Relaxed point defects in Zn6VP3O16 (P1)

Each is one defect in a periodic cell, named by the atoms that it adds and removes. Nearby atoms may have rearranged, and its site needn't be the most stable one. Unless it was free, the lattice is the bulk crystal's, which may come from another functional.

O in place of one P atom (O49P8V3Zn18, charge -5), loosely relaxed in r2SCAN:
78
Lattice="-5.3471 -8.2924 0.0195 2.5834 -6.0055 7.6155 -8.0379 2.3235 7.6209" pbc="T T T"
Zn -2.102 -3.16 0.841
O -2.965 -4.756 1.605
Zn -4.779 -4.142 1.912
O -1.982 -1.916 2.275
O -5.969 -5.536 2.514
V -2.225 -5.555 3.026
O -4.971 -2.649 3.09
O -8.328 -6.992 3.221
O -3.196 -7.02 3.305
O 0.295 -3.27 3.635
Zn -1.322 -2.312 4.049
O -7.947 -4.419 4.195
O -2.3 -4.492 4.276
O -5.762 -8.716 4.565
Zn -9.67 -7.243 4.701
Zn -4.371 -7.353 4.809
Zn -3.646 -11.084 4.857
O -4.65 -9.339 5.4
O -5.167 -5.714 5.422
O -2.176 -9.878 5.536
O 0.151 -5.725 5.646
O -2.476 -1.708 5.561
O -8.377 -7.596 6.211
O -2.83 -7.505 6.265
O -4.99 -3.413 6.361
P -7.68 -0.562 6.457
O -4.645 -11.765 6.601
P -10.764 -4.819 6.641
P -5.444 -4.831 6.612
P -7.765 -8.963 6.661
P -2.174 -8.879 6.66
O -6.183 -0.391 6.739
P 0.021 -4.828 6.836
O -6.9 -4.836 7.062
O -0.798 -8.541 7.182
O -1.425 -4.62 7.271
Zn -4.955 -9.933 7.358
O -6.443 -8.654 7.351
Zn -5.135 -1.843 7.388
Zn -2.751 -5.983 7.493
Zn -8.186 -6.13 7.557
Zn -8.019 2.116 7.603
O -8.68 -9.456 7.844
O -3.058 -9.448 7.847
O -4.606 -5.402 7.839
O -8.317 -1.128 7.787
O -9.966 -5.445 7.866
O 0.783 -5.489 8.041
O -5.782 -10.66 9.109
O -12.474 -6.965 9.086
O -5.782 -1.927 9.234
O -7.356 -6.6 9.297
O -2.126 -6.612 9.251
Zn -7.582 -9.998 9.393
Zn -5.51 -5.911 9.54
Zn -7.292 -0.514 9.491
Zn -0.166 -6.258 9.627
Zn -10.923 -6.068 9.56
O -4.395 -7.38 9.968
O -3.361 -3.105 10.042
O -9.566 -7.351 10.137
P -2.94 -7.274 10.428
O -8.686 -3.786 10.365
V -5.026 -11.416 10.5
P -8.122 -7.189 10.541
V -4.982 -2.825 10.499
O -5.773 -4.4 10.712
O -7.506 -8.6 10.799
O -2.787 -6.37 11.636
O -7.843 -6.33 11.743
Zn -7.432 -4.428 11.769
O -10.426 -10.218 11.911
Zn -6.464 -8.977 12.51
O -5.334 -7.536 12.938
O -7.957 -11.737 13.054
O -5.721 -5.204 13.779
O -7.588 -9.453 13.965
O -9.627 -10.715 14.69

O in place of one P atom (O49P8V3Zn18, charge -7), loosely relaxed in r2SCAN:
78
Lattice="-5.3471 -8.2924 0.0195 2.5834 -6.0055 7.6155 -8.0379 2.3235 7.6209" pbc="T T T"
O -3.034 -4.477 1.809
O -1.15 -0.994 2.004
Zn -4.941 -4.096 2.119
O -5.972 -5.611 2.588
P -5.153 -9.263 2.747
Zn -2.838 -0.389 2.667
V -2.097 -5.215 3.156
O 0.645 -2.388 3.185
O -2.503 -6.845 3.314
O -5.127 -2.632 3.43
O -8.365 -6.964 3.527
O -4.83 -8.251 3.802
O -2.902 -1.602 4.174
O -7.714 -4.374 4.357
O -2.544 -4.398 4.551
O -1.527 -1.245 4.609
Zn -3.786 -11.136 4.956
Zn -9.623 -7.275 5.068
Zn -3.729 -2.993 5.31
O -2.628 -9.743 5.529
O -4.992 -5.742 5.509
O 0.071 -5.703 5.541
Zn -4.835 -7.658 5.613
O -10.379 -5.505 5.556
O -5.245 -11.561 6.177
O -5.45 -3.445 6.293
Zn -6.691 -9.968 6.536
O -2.948 -7.519 6.516
O -9.975 -3.234 6.491
P -7.629 -0.517 6.626
O -8.971 -7.858 6.711
P -5.527 -4.907 6.663
P -0.043 -4.725 6.705
P -2.318 -8.922 6.77
P -10.548 -4.671 6.803
O -0.812 -8.711 6.977
O -2.979 -2.497 7.02
O -6.197 -0.452 7.031
O -5.818 -8.338 7.066
O -6.904 -5.324 7.147
O -1.375 -4.833 7.405
Zn -7.384 -7.256 7.473
Zn -13.261 -5.841 7.616
Zn -2.793 -6.005 7.729
O 1.057 -4.969 7.733
Zn -10.306 -1.74 7.71
Zn -4.282 -1.062 7.751
O -4.578 -5.229 7.931
O -8.441 -1.081 7.864
O -2.941 -9.551 7.999
O -9.773 -5.186 8.004
Zn -7.749 -10.174 9.136
O -12.242 -6.595 9.148
O -5.539 -2.052 9.249
O -5.891 -10.778 9.342
Zn -7.347 -1.526 9.449
O -2.054 -6.756 9.454
O -7.311 -6.739 9.467
Zn -5.564 -5.9 9.524
Zn -10.469 -5.908 9.628
O -4.411 -7.348 10.034
O -9.552 -7.449 10.285
O -8.486 -2.772 10.32
O -3.358 -3.064 10.41
V -5.034 -11.433 10.638
P -3.018 -7.234 10.623
P -8.099 -7.273 10.705
V -5.01 -2.927 10.698
O -5.784 -4.538 10.858
O -7.524 -8.625 11.115
O -2.933 -6.222 11.738
O -7.967 -6.269 11.835
O -10.77 -10.323 12.118
Zn -6.937 -4.792 12.427
Zn -6.245 -8.982 12.505
O -5.394 -7.337 13.025
O -5.619 -5.086 13.97
O -9.43 -10.457 14.787

O in place of one P atom (O49P8V3Zn18, charge +2, atomic moments summing to 0.8 μB), loosely relaxed in r2SCAN:
78
Lattice="-5.3471 -8.2924 0.0195 2.5834 -6.0055 7.6155 -8.0379 2.3235 7.6209" pbc="T T T"
O -3.007 -4.739 1.545
O -4.592 -8.831 1.733
O -1.491 -1.357 2.442
O -5.883 -5.571 2.471
P -5.412 -9.448 2.926
V -2.138 -5.386 2.934
O -4.802 -2.795 3.065
O 0.571 -2.553 3.198
O -2.848 -6.946 3.3
O -8.303 -6.84 3.256
O -5.275 -8.6 4.17
O -7.667 -4.301 4.221
O -2.395 -4.316 4.221
O -4.928 -0.626 4.228
Zn -4.095 -3.636 4.636
Zn -9.646 -7.179 4.659
Zn -4.152 -7.177 4.739
Zn -3.675 -11.222 4.834
O -2.672 -9.667 5.292
O -10.343 -5.626 5.446
O -4.953 -5.505 5.409
O 0.131 -5.536 5.439
O -7.132 -8.317 6.057
O -4.986 -11.528 6.333
O -2.979 -7.444 6.342
O -8.218 -7.566 6.363
O -9.963 -3.394 6.432
O -4.892 -3.341 6.417
P -2.409 -8.878 6.547
P -7.733 -0.424 6.596
P -10.608 -4.795 6.685
P -5.391 -4.815 6.711
P -0.125 -4.691 6.659
O -0.972 -8.785 7.015
O -6.154 -8.191 6.97
O -6.862 -4.782 7.01
O -2.444 -2.14 7
O -6.263 -0.225 6.977
O -1.561 -4.628 7.141
Zn -5.349 -1.789 7.424
Zn -5.152 -9.945 7.473
Zn -10.294 -1.77 7.492
Zn -2.773 -14.152 7.642
O -3.254 -9.501 7.733
Zn -2.755 -6.018 7.662
Zn -8.044 -6.07 7.773
O -8.455 -1.117 7.811
O -8.502 -9.906 7.883
O -9.875 -5.456 7.914
O -4.623 -5.389 7.934
O 0.732 -5.204 7.881
O -5.815 -10.528 9.197
O -5.794 -2.309 9.203
Zn -2.256 -10.192 9.253
O -1.944 -6.67 9.343
O -7.236 -6.683 9.429
Zn -0.107 -5.989 9.526
Zn -7.62 -1.667 9.517
Zn -10.736 -6.08 9.628
Zn -5.414 -6.029 9.706
Zn -7.53 -10.202 10.002
O -9.494 -7.491 10.034
O -8.555 -3.215 10.117
O -4.175 -7.37 10.173
O -3.354 -3.329 10.21
V -4.909 -11.327 10.521
P -2.712 -7.328 10.542
P -8.118 -7.227 10.62
V -5.004 -3.055 10.601
O -7.482 -8.601 11.026
O -5.747 -4.583 10.952
O -8.062 -6.301 11.799
O -10.568 -10.329 11.921
Zn -7.072 -4.801 12.43
Zn -6.183 -8.925 12.553
O -5.361 -7.269 12.975
O -5.793 -5.041 13.995
O -9.473 -10.602 14.682

O in place of one P atom (O49P8V3Zn18, charge -2, atomic moments summing to 0.9 μB), loosely relaxed in r2SCAN:
78
Lattice="-5.3471 -8.2924 0.0195 2.5834 -6.0055 7.6155 -8.0379 2.3235 7.6209" pbc="T T T"
O -4.45 -8.892 1.69
O -3.014 -4.608 1.838
Zn -4.844 -4.049 2.095
O -1.357 -1.415 2.266
O -5.97 -5.521 2.595
P -5.309 -9.487 2.852
O -8.389 -6.88 3.249
O 0.655 -2.576 3.214
V -2.175 -5.267 3.27
O -4.923 -2.575 3.298
O -2.811 -6.844 3.531
O -5.266 -8.597 4.05
O -7.89 -4.342 4.273
Zn -9.878 -6.997 4.569
O -2.399 -4.189 4.558
O -2.952 -1.351 4.811
Zn -3.644 -11.215 4.93
O -7.698 -8.589 5.301
O -2.605 -9.713 5.438
Zn -4.562 -7.491 5.413
O -4.824 -5.6 5.484
O 0.202 -5.615 5.564
O -8.591 -7.726 6.042
Zn -2.897 -3.104 6.071
O -4.905 -11.553 6.437
O -5.014 -3.334 6.377
O -2.812 -7.505 6.468
P -7.729 -0.619 6.633
P -2.261 -8.937 6.695
P -5.354 -4.802 6.656
P -0.059 -4.702 6.74
P -10.799 -4.723 6.78
O -5.65 -8.122 6.943
O -0.784 -8.823 7.01
O -6.806 -5.074 6.996
O -6.268 -0.427 6.973
O -1.539 -4.586 7.146
Zn -7.188 -7.003 7.277
Zn -4.905 -1.656 7.492
Zn -5.036 -9.736 7.62
Zn 2.552 -5.993 7.638
O -3.024 -1.873 7.574
Zn -2.771 -6.014 7.692
Zn -10.293 -1.879 7.745
O -3.016 -9.589 7.902
O -8.422 -1.276 7.888
O 0.708 -5.268 7.982
O -10.028 -5.221 7.996
O -4.529 -5.217 7.964
O -5.788 -10.586 9.177
O -5.689 -2.321 9.232
Zn -7.697 -10.194 9.341
O -7.267 -6.753 9.267
O -1.958 -6.663 9.345
Zn -5.488 -5.967 9.574
Zn -7.517 -1.763 9.565
Zn -0.127 -6.098 9.669
Zn -10.663 -5.813 9.714
O -4.283 -7.414 9.863
O -9.573 -7.393 10.019
O -3.285 -3.27 10.365
O -8.587 -3.09 10.399
P -8.129 -7.289 10.458
P -2.906 -7.24 10.498
V -5.018 -11.336 10.568
V -4.949 -3.065 10.641
O -7.599 -8.727 10.776
O -5.734 -4.609 10.949
O -2.945 -6.222 11.614
O -7.911 -6.416 11.675
O -10.622 -10.356 11.961
Zn -6.503 -8.965 12.449
Zn -7.033 -4.899 12.446
O -5.459 -7.449 13.029
O -8.01 -11.594 13.173
O -7.652 -9.306 14.012
O -5.8 -5.215 14.049
O -9.702 -10.54 14.721

O in place of one P atom (O49P8V3Zn18, charge -4, atomic moments summing to 0.9 μB), loosely relaxed in r2SCAN:
78
Lattice="-5.3471 -8.2924 0.0195 2.5834 -6.0055 7.6155 -8.0379 2.3235 7.6209" pbc="T T T"
Zn -2.108 -3.171 0.74
O -2.966 -4.767 1.559
Zn -4.772 -4.149 1.918
Zn -2.682 -0.282 2.071
O -1.983 -1.992 2.244
O -5.958 -5.534 2.545
V -2.203 -5.558 2.957
O -4.934 -2.667 3.099
O -8.279 -7.031 3.292
O -3.112 -7.041 3.274
O 0.292 -3.26 3.653
Zn -1.49 -2.618 4.008
O -2.341 -4.497 4.239
O -5.54 -8.594 4.291
O -7.936 -4.449 4.268
Zn -9.664 -7.253 4.755
Zn -4.25 -7.129 4.81
Zn -3.657 -11.181 4.879
O -4.826 -9.267 5.244
O -2.377 -1.552 5.418
O -2.343 -9.841 5.482
O -5.288 -5.698 5.455
O 0.194 -5.666 5.633
O -8.345 -7.563 6.287
O -2.905 -7.489 6.297
O -4.919 -3.408 6.384
P -7.67 -0.557 6.458
O -4.69 -11.712 6.619
P -7.698 -8.941 6.632
P -2.261 -8.884 6.639
P -10.78 -4.799 6.641
P -5.455 -4.792 6.658
P 0.005 -4.808 6.845
O -6.174 -0.385 6.754
O -0.863 -8.594 7.115
O -6.897 -4.731 7.145
O -1.451 -4.61 7.236
O -6.339 -8.667 7.27
Zn -5.111 -1.827 7.391
Zn -4.981 -10.008 7.545
Zn -8.186 -6.047 7.584
Zn -2.749 -5.967 7.576
Zn -8.026 2.122 7.599
O -8.572 -9.544 7.781
O -3.104 -9.47 7.843
O -4.615 -5.419 7.85
O -8.306 -1.143 7.781
O -9.978 -5.398 7.88
O 0.764 -5.465 8.047
O -12.525 -6.948 9.117
O -5.824 -10.693 9.208
O -5.761 -1.91 9.238
O -7.342 -6.628 9.289
O -2.074 -6.612 9.283
Zn -7.63 -10.03 9.454
Zn -10.923 -6.123 9.518
Zn -7.313 -0.517 9.491
Zn -5.505 -5.928 9.563
O -4.353 -7.371 9.985
O -3.382 -3.167 10.042
O -9.563 -7.401 10.083
O -8.649 -3.715 10.33
P -2.899 -7.286 10.449
P -8.131 -7.206 10.522
V -4.995 -2.847 10.496
V -5.009 -11.444 10.578
O -5.809 -4.406 10.709
O -7.502 -8.605 10.819
O -2.742 -6.4 11.667
O -7.907 -6.322 11.719
Zn -7.451 -4.435 11.785
O -10.418 -10.249 11.92
Zn -6.447 -8.977 12.535
O -5.319 -7.524 12.933
O -7.961 -11.742 13.076
O -5.724 -5.201 13.789
O -7.628 -9.428 13.948
O -9.643 -10.704 14.696

Zn in place of one O atom (O47P9V3Zn19, charge +2), loosely relaxed in r2SCAN:
78
Lattice="-5.3471 -8.2924 0.0195 2.5834 -6.0055 7.6155 -8.0379 2.3235 7.6209" pbc="T T T"
O -3.037 -4.615 1.558
O -4.636 -8.876 1.773
Zn -4.867 -4.047 1.898
O -1.514 -1.536 2.394
O -5.853 -5.528 2.578
P -5.447 -9.585 2.915
V -2.186 -5.393 2.861
O -2.856 -6.977 3.22
O 0.606 -2.66 3.186
O -4.754 -2.638 3.242
O -8.142 -6.994 3.431
O -2.618 -4.564 4.332
O -5.211 -0.417 4.26
O -7.721 -4.39 4.357
Zn -3.58 -11.313 4.835
Zn -9.571 -7.17 4.8
Zn -3.635 -2.989 4.813
Zn -5.31 -8.69 5.023
Zn -3.493 -6.312 4.956
O -2.593 -1.469 5.301
O -3.352 -9.41 5.443
O 0.092 -5.681 5.478
O -5.218 -5.816 5.601
O -4.8 -11.688 6.377
O -8.286 -7.535 6.394
O -10.091 -3.403 6.369
O -4.815 -3.438 6.351
O -2.871 -7.273 6.549
P -7.711 -8.949 6.572
P -2.561 -8.787 6.641
P -7.683 -0.571 6.589
O -1.087 -9.024 6.678
P -10.722 -4.796 6.678
P -5.443 -4.816 6.746
P -0.094 -4.798 6.684
O -6.153 -8.828 6.784
O -6.237 -0.448 7.045
O -6.889 -4.635 7.129
O -1.53 -4.558 7.117
Zn -10.341 -1.791 7.444
Zn -4.981 -1.817 7.502
Zn 2.556 -5.978 7.602
Zn -5 -10.233 7.68
Zn -8.108 -6.003 7.657
O -8.37 -9.61 7.809
O -8.494 -1.214 7.785
O -3.234 -9.388 7.917
Zn -2.776 -5.76 7.913
O -9.943 -5.39 7.921
O 0.696 -5.374 7.918
O -4.656 -5.313 8.013
O -5.712 -2.376 9.207
O -5.795 -10.723 9.317
O -7.299 -6.699 9.324
O -1.949 -6.598 9.443
Zn -7.52 -1.745 9.396
Zn -7.614 -10.128 9.604
Zn -10.77 -6.147 9.566
Zn -0.083 -6.056 9.628
Zn -5.483 -6.054 9.706
O -9.548 -7.512 10.082
O -4.208 -7.408 10.113
O -3.282 -3.347 10.14
O -8.599 -3.155 10.135
P -8.121 -7.266 10.548
P -2.795 -7.231 10.618
V -4.894 -3.086 10.6
V -4.889 -11.414 10.676
O -7.476 -8.651 10.878
O -5.685 -4.598 10.977
O -7.995 -6.348 11.731
O -10.408 -10.293 11.898
Zn -6.985 -4.886 12.437
Zn -6.294 -8.967 12.47
O -5.358 -7.381 12.956
O -7.922 -11.681 13.091
O -5.704 -5.158 13.986
O -9.579 -10.603 14.729

Zn in place of one O atom (O47P9V3Zn19, charge +4), loosely relaxed in r2SCAN:
78
Lattice="-5.3471 -8.2924 0.0195 2.5834 -6.0055 7.6155 -8.0379 2.3235 7.6209" pbc="T T T"
O -3.208 -4.306 1.954
O -1.482 -1.679 2.001
Zn -5.118 -3.838 2.122
Zn -6.68 -7.402 2.391
O -6.061 -5.48 2.574
P -0.095 -1.421 2.621
V -2.437 -5.314 3.207
O -3.19 -6.873 3.256
O -8.347 -6.786 3.266
O 0.466 -2.679 3.292
O -5.59 -8.506 3.623
O -5.317 -2.637 3.746
O -7.844 -4.243 4.432
Zn -4.527 -7.302 4.802
Zn -9.624 -7.132 4.759
O -2.664 -4.62 4.806
Zn -3.601 -11.302 4.929
Zn -3.715 -2.946 4.911
O -7.405 -1.651 5.222
O -2.708 -1.375 5.154
O -5.309 -5.657 5.416
O 0.492 -5.67 5.565
O -2.538 -9.88 5.68
O -3.032 -7.494 6.19
O -8.334 -7.473 6.285
P -7.687 -8.878 6.414
O -4.895 -3.394 6.422
O -10.169 -3.221 6.49
O -4.895 -11.697 6.572
O -6.182 -8.725 6.639
Zn -2.847 -5.558 6.633
P -7.47 -0.739 6.568
P -2.45 -8.818 6.731
P -5.479 -4.823 6.681
P -10.673 -4.695 6.702
P 0.222 -4.897 6.817
O -6.082 -0.456 7.044
O -6.866 -4.702 7.249
O -0.975 -8.57 7.264
Zn -7.694 2.073 7.311
O -1.13 -5.309 7.479
Zn -5.082 -9.963 7.589
Zn -8.143 -6.074 7.64
Zn -4.872 -1.843 7.635
O -8.337 -1.474 7.628
O -8.339 -9.571 7.675
O -4.51 -5.441 7.769
Zn -10.386 -1.824 7.794
O -9.919 -5.294 7.94
O -3.262 -9.252 8
O 1.184 -5.448 7.979
Zn -0.149 -7.106 8.242
O -12.513 -6.903 9.145
O -5.841 -10.409 9.292
O -5.768 -2.335 9.258
O -7.364 -6.573 9.393
Zn -5.451 -5.982 9.427
Zn -7.7 -9.921 9.49
Zn -7.597 -1.944 9.516
Zn -10.782 -5.973 9.594
O -3.266 -3.152 10.144
O -9.609 -7.335 10.182
O -4.62 -7.469 10.335
O -8.877 -3.105 10.337
P -8.166 -7.16 10.607
V -4.882 -3.052 10.61
V -5.127 -11.172 10.68
O -7.582 -8.581 10.889
O -5.577 -4.64 10.853
P -3.694 -7.425 11.506
O -7.956 -6.357 11.878
O -2.982 -6.179 11.874
O -10.532 -10.385 11.971
Zn -6.873 -4.869 12.248
Zn -6.556 -8.936 12.485
O -7.755 -11.47 13.067
O -5.632 -5.441 13.82
O -9.556 -10.613 14.705

Zn in place of one O atom (O47P9V3Zn19, charge -2), loosely relaxed in r2SCAN:
78
Lattice="-5.3471 -8.2924 0.0195 2.5834 -6.0055 7.6155 -8.0379 2.3235 7.6209" pbc="T T T"
O -2.951 -5.03 1.528
O -4.533 -8.691 1.667
Zn -4.701 -4.127 1.954
O -1.461 -1.174 2.303
O -5.923 -5.559 2.444
P -5.401 -9.312 2.832
V -2.072 -5.476 2.961
O 0.569 -2.432 3.08
O -8.321 -6.935 3.151
O -2.673 -7.077 3.383
O -5.269 -8.491 4.085
O -2.531 -4.363 4.144
O -7.748 -4.444 4.26
Zn -3.68 -11.215 4.676
Zn -9.575 -7.108 4.653
Zn -4.009 -7.257 4.825
Zn -3.785 -3.141 4.871
O -2.699 -9.669 5.148
O -5.569 -2.199 5.114
O -2.728 -1.481 5.242
O 0.187 -5.695 5.371
O -4.937 -5.77 5.587
O -4.994 -11.607 6.104
O -8.292 -7.478 6.207
O -9.81 -3.34 6.347
O -2.864 -7.577 6.434
P -2.35 -9.041 6.487
P -7.768 -8.929 6.473
P -0.103 -4.75 6.505
P -10.521 -4.695 6.595
O -0.876 -8.995 6.799
O -4.327 -3.691 6.796
P -7.818 -0.357 6.777
O -6.309 -8.814 6.881
P -5.064 -5.04 6.905
O -1.549 -4.712 6.943
Zn -5.132 -1.894 7.207
O -6.359 -0.359 7.173
O -6.515 -4.807 7.306
Zn -5.037 -10.129 7.437
Zn -7.938 -6.058 7.525
Zn -2.714 -13.958 7.604
O -3.13 -9.797 7.612
Zn -10.268 -1.881 7.555
O -8.581 -9.481 7.703
O -9.786 -5.39 7.819
O 0.77 -5.103 7.774
Zn -2.35 -6.253 7.894
O -8.608 -0.934 8.006
O -4.358 -5.826 8.081
O -5.771 -2.348 9.067
O -5.82 -10.594 9.156
O -7.225 -6.757 9.253
Zn -0.299 -6.004 9.278
Zn -7.682 -10.033 9.38
Zn -10.656 -6.025 9.517
Zn -7.519 -1.634 9.466
Zn -5.364 -6.216 9.726
Zn -1.793 -7.825 9.818
O -9.504 -7.487 9.953
O -3.341 -3.204 10.068
O -8.462 -3.131 10.178
V -4.962 -11.387 10.494
P -8.092 -7.266 10.464
V -4.982 -3.075 10.454
O -7.489 -8.656 10.838
O -4.597 -7.619 10.83
O -5.706 -4.629 10.816
P -3.211 -7.231 11.509
O -7.975 -6.31 11.617
O -5.283 -2.061 11.765
O -3.275 -5.774 12.003
Zn -6.009 -8.779 12.242
Zn -6.882 -4.922 12.385
O -7.78 -11.525 12.974
O -5.692 -7.153 13.194
O -5.725 -4.923 14.09
O -9.379 -10.456 14.636

Zn in place of one O atom (O47P9V3Zn19, charge -4), loosely relaxed in r2SCAN:
78
Lattice="-5.3471 -8.2924 0.0195 2.5834 -6.0055 7.6155 -8.0379 2.3235 7.6209" pbc="T T T"
Zn -5.312 -8.271 0.047
O -3.212 -4.729 1.712
O -4.554 -8.734 1.812
Zn -4.917 -4.069 2.071
Zn -2.628 0.01 2.114
O -1.421 -1.406 2.46
O -6.004 -5.506 2.686
P -5.33 -9.455 2.938
V -2.179 -5.445 3.065
O 0.685 -2.546 3.175
O -4.76 -2.574 3.381
O -8.327 -6.898 3.452
O -3.045 -6.93 3.487
O -5.306 -8.686 4.248
O -5.266 -0.248 4.175
O -7.897 -4.247 4.28
O -1.969 -4.154 4.254
Zn -3.616 -11.301 4.829
Zn -4.161 -7.363 4.95
Zn -3.343 -3.04 4.856
Zn -9.642 -7.083 4.976
O -4.598 -5.558 5.412
O -2.739 -1.28 5.396
O -2.725 -9.744 5.504
O 0.263 -5.804 5.707
O -4.863 -11.685 6.372
O -4.613 -3.357 6.426
O -8.308 -7.354 6.483
P -10.933 -4.8 6.519
O -10.14 -3.435 6.504
O -2.914 -7.549 6.555
P -5.184 -4.808 6.589
P -7.628 -0.448 6.574
P -7.738 -8.787 6.66
O -6.673 -4.826 6.662
P -2.362 -8.996 6.765
P -0.039 -4.813 6.776
O -6.138 -0.452 6.923
O -6.249 -8.707 6.97
O -0.913 -8.957 7.143
O -1.494 -4.664 7.2
Zn -5.07 -10.105 7.544
O -10.413 -5.788 7.569
Zn -5.009 -1.8 7.576
Zn -2.733 -6.005 7.759
Zn -8.048 -5.755 7.823
Zn -10.154 -1.935 7.847
O -8.448 -0.949 7.815
O -8.466 -9.463 7.877
O -4.591 -5.41 7.924
O -3.212 -9.589 7.957
O 0.769 -5.232 8.065
O -5.857 -10.665 9.215
O -5.793 -2.321 9.233
Zn -8.481 -3.993 9.297
O -7.151 -7.095 9.365
O -1.879 -6.653 9.424
Zn -7.675 -10.093 9.589
Zn -10.353 -5.648 9.575
Zn -7.764 -1.812 9.623
Zn -5.535 -6.027 9.66
O -3.307 -3.38 9.964
O -9.549 -7.375 10.103
O -4.161 -7.369 10.053
P -8.109 -7.347 10.588
P -2.768 -7.184 10.621
V -4.9 -3.074 10.552
V -5.058 -11.338 10.653
O -5.795 -4.555 10.854
O -7.707 -8.793 11.057
Zn -7.824 -4.374 11.575
O -7.832 -6.407 11.737
O -10.452 -10.266 11.836
Zn -6.433 -8.864 12.603
O -8.059 -11.456 12.779
O -5.34 -7.381 13.019
O -5.461 -5.019 13.915
O -9.795 -10.464 14.477

Zn in place of one O atom (O47P9V3Zn19, charge +1, atomic moments summing to 0.9 μB), loosely relaxed in r2SCAN:
78
Lattice="-5.3471 -8.2924 0.0195 2.5834 -6.0055 7.6155 -8.0379 2.3235 7.6209" pbc="T T T"
O -3.025 -4.578 1.535
O -4.626 -8.923 1.743
Zn -4.814 -4.078 1.914
O -1.504 -1.517 2.423
O -5.869 -5.521 2.609
V -2.073 -5.405 2.815
P -5.431 -9.565 2.924
O 0.596 -2.65 3.197
O -2.897 -7.005 3.269
O -4.778 -2.637 3.264
O -8.174 -6.976 3.417
O -5.266 -0.378 4.216
O -2.673 -4.651 4.402
O -7.738 -4.394 4.372
Zn -3.607 -11.323 4.837
Zn -9.583 -7.177 4.801
Zn -3.575 -3.062 4.793
Zn -3.558 -6.294 4.899
Zn -5.245 -8.587 4.976
O -2.686 -1.43 5.275
O -3.352 -9.432 5.452
O 0.096 -5.696 5.55
O -5.292 -5.863 5.651
O -4.832 -3.45 6.339
O -4.79 -11.695 6.405
O -8.27 -7.504 6.381
O -10.104 -3.396 6.363
P -7.724 -8.936 6.537
P -2.568 -8.791 6.644
O -2.942 -7.295 6.553
P -7.682 -0.573 6.572
O -1.088 -8.995 6.66
O -6.164 -8.853 6.714
P -10.724 -4.792 6.679
P -0.082 -4.797 6.737
P -5.455 -4.819 6.76
O -6.226 -0.445 6.996
O -6.889 -4.61 7.185
O -1.503 -4.545 7.201
Zn -10.348 -1.773 7.459
Zn -4.981 -1.822 7.472
Zn 2.564 -5.999 7.596
Zn -4.996 -10.204 7.663
Zn -8.112 -5.99 7.663
O -8.364 -9.597 7.787
O -8.47 -1.214 7.78
O -3.218 -9.414 7.924
Zn -2.775 -5.795 7.87
O -9.948 -5.388 7.92
O 0.725 -5.362 7.968
O -4.647 -5.298 8.024
O -5.682 -2.341 9.2
O -5.786 -10.684 9.31
O -7.278 -6.715 9.304
O -1.958 -6.623 9.426
Zn -7.542 -1.805 9.421
Zn -7.614 -10.115 9.568
Zn -10.768 -6.088 9.629
Zn -0.104 -6.067 9.646
Zn -5.476 -6.046 9.708
O -9.535 -7.502 10.046
O -4.224 -7.426 10.081
O -3.271 -3.321 10.149
O -8.409 -3.247 10.278
P -8.113 -7.268 10.524
P -2.814 -7.244 10.604
V -4.889 -3.066 10.594
V -4.904 -11.399 10.675
O -7.477 -8.656 10.867
O -5.657 -4.591 10.972
O -7.972 -6.356 11.708
O -10.419 -10.291 11.905
Zn -7.016 -4.845 12.391
Zn -6.314 -8.966 12.466
O -5.362 -7.391 12.945
O -7.92 -11.676 13.089
O -5.714 -5.164 13.963
O -9.584 -10.614 14.722

Zn in place of one O atom (O47P9V3Zn19, charge +3, atomic moments summing to 0.9 μB), loosely relaxed in r2SCAN:
78
Lattice="-5.3471 -8.2924 0.0195 2.5834 -6.0055 7.6155 -8.0379 2.3235 7.6209" pbc="T T T"
O -3.168 -4.308 1.932
O -1.494 -1.736 1.995
Zn -5.014 -3.834 2.119
Zn -6.599 -7.322 2.391
O -6.06 -5.415 2.579
P -0.121 -1.432 2.62
O -3.28 -6.931 3.247
V -2.351 -5.39 3.211
O -8.32 -6.766 3.271
O 0.468 -2.658 3.317
O -5.634 -8.516 3.61
O -5.302 -2.611 3.742
O -7.868 -4.242 4.459
Zn -4.489 -7.274 4.758
Zn -9.604 -7.136 4.755
Zn -3.641 -11.293 4.944
O -2.637 -4.63 4.88
Zn -3.668 -3.022 4.891
O -7.377 -1.615 5.175
O -2.759 -1.371 5.17
O -5.38 -5.696 5.43
O 0.481 -5.676 5.625
O -2.54 -9.9 5.702
O -3.04 -7.51 6.201
O -8.335 -7.469 6.29
P -7.709 -8.885 6.423
O -4.933 -3.402 6.394
O -10.173 -3.231 6.487
P -7.459 -0.709 6.52
O -4.917 -11.702 6.625
Zn -2.806 -5.562 6.591
O -6.206 -8.754 6.657
P -2.454 -8.825 6.745
P -5.481 -4.837 6.679
P -10.677 -4.707 6.695
P 0.219 -4.902 6.876
O -6.063 -0.426 6.981
O -0.981 -8.574 7.262
O -6.852 -4.713 7.297
Zn -7.704 2.054 7.311
Zn -5.079 -9.953 7.62
Zn -8.151 -6.069 7.647
O -1.112 -5.355 7.558
Zn -4.899 -1.848 7.587
O -8.314 -1.47 7.561
O -8.372 -9.561 7.688
O -4.484 -5.434 7.752
Zn -10.371 -1.848 7.832
O -9.93 -5.308 7.934
O -3.26 -9.262 8.018
O 1.204 -5.439 8.013
Zn -0.193 -7.129 8.311
O -12.535 -6.922 9.141
O -5.862 -10.385 9.321
O -5.751 -2.256 9.252
O -7.355 -6.598 9.383
Zn -5.451 -5.963 9.4
Zn -7.726 -9.913 9.49
Zn -7.617 -1.964 9.505
Zn -10.807 -5.962 9.617
O -9.606 -7.333 10.166
O -3.283 -3.141 10.162
O -4.609 -7.458 10.297
O -8.716 -3.184 10.377
P -8.167 -7.161 10.599
V -4.907 -3.019 10.601
V -5.123 -11.148 10.695
O -5.618 -4.606 10.807
O -7.596 -8.585 10.901
P -3.683 -7.411 11.468
O -2.984 -6.144 11.795
O -7.941 -6.363 11.87
O -10.564 -10.38 11.984
Zn -6.932 -4.807 12.198
Zn -6.559 -8.908 12.494
O -7.766 -11.488 13.061
O -5.614 -5.415 13.757
O -9.559 -10.63 14.697
